Relaxed point defects in SbIn2Hf3Pt3 (Imm2)

Each is one defect in a periodic cell, named by the atoms that it adds and removes. Nearby atoms may have rearranged, and its site needn't be the most stable one. Unless it was free, the lattice is the bulk crystal's, which may come from another functional.

One In vacancy (Hf18In11Pt18Sb6), relaxed in PBEsol:
53
Lattice="6.6205 -6.7588 -3.178 6.6205 6.7588 3.178 4.4137 0 12.7121" pbc="T T T"
Pt 6.622 -4.513 -1.674
Hf 6.625 -2.316 -0.131
In 8.787 -4.532 -0.013
Hf 10.958 -2.298 -0.017
Pt 4.47 -2.234 1.561
Pt 8.776 -2.237 1.562
Pt 4.392 2.261 1.552
Pt 8.852 2.255 1.559
Hf 8.832 -4.453 3.13
Hf 13.242 -0.014 3.139
In 6.62 2.257 3.117
In 11.033 -2.239 3.17
Hf 4.396 0.021 3.155
Hf 8.847 0.017 3.157
In 11.08 2.226 3.167
Hf 8.905 4.457 3.169
Sb 6.617 6.741 3.169
Pt 11.042 -4.544 4.685
Pt 6.62 -0.012 4.733
Pt 6.619 4.503 4.705
Pt 2.213 0.007 4.761
Pt 11.032 0.004 4.761
Hf 6.62 2.26 6.24
In 8.85 -4.513 6.329
Hf 6.619 -2.289 6.304
Hf 11.042 -2.319 6.277
Sb 4.399 -0.032 6.35
Sb 8.843 -0.032 6.344
Sb 13.243 0.002 6.316
Hf 11.033 2.308 6.304
In 8.83 4.524 6.347
Pt 8.818 -2.251 7.88
Pt 13.247 -2.229 7.867
Pt 8.821 2.22 7.854
Pt 13.242 2.258 7.882
Hf 8.824 -4.447 9.467
In 6.623 -2.231 9.535
In 11.041 -2.224 9.485
Hf 4.416 -0.012 9.533
Hf 8.831 -0.007 9.51
Hf 13.241 0.043 9.465
In 6.626 2.224 9.5
In 11.011 2.262 9.503
Hf 8.826 4.443 9.456
Pt 6.638 -0.004 11.145
Pt 11.044 0.016 11.093
Pt 15.426 0.002 11.128
Pt 11.042 4.515 11.074
Hf 6.624 2.321 12.638
Sb 8.866 0.033 12.714
Sb 13.212 0.028 12.712
Hf 11.04 2.322 12.651
In 8.824 4.532 12.7
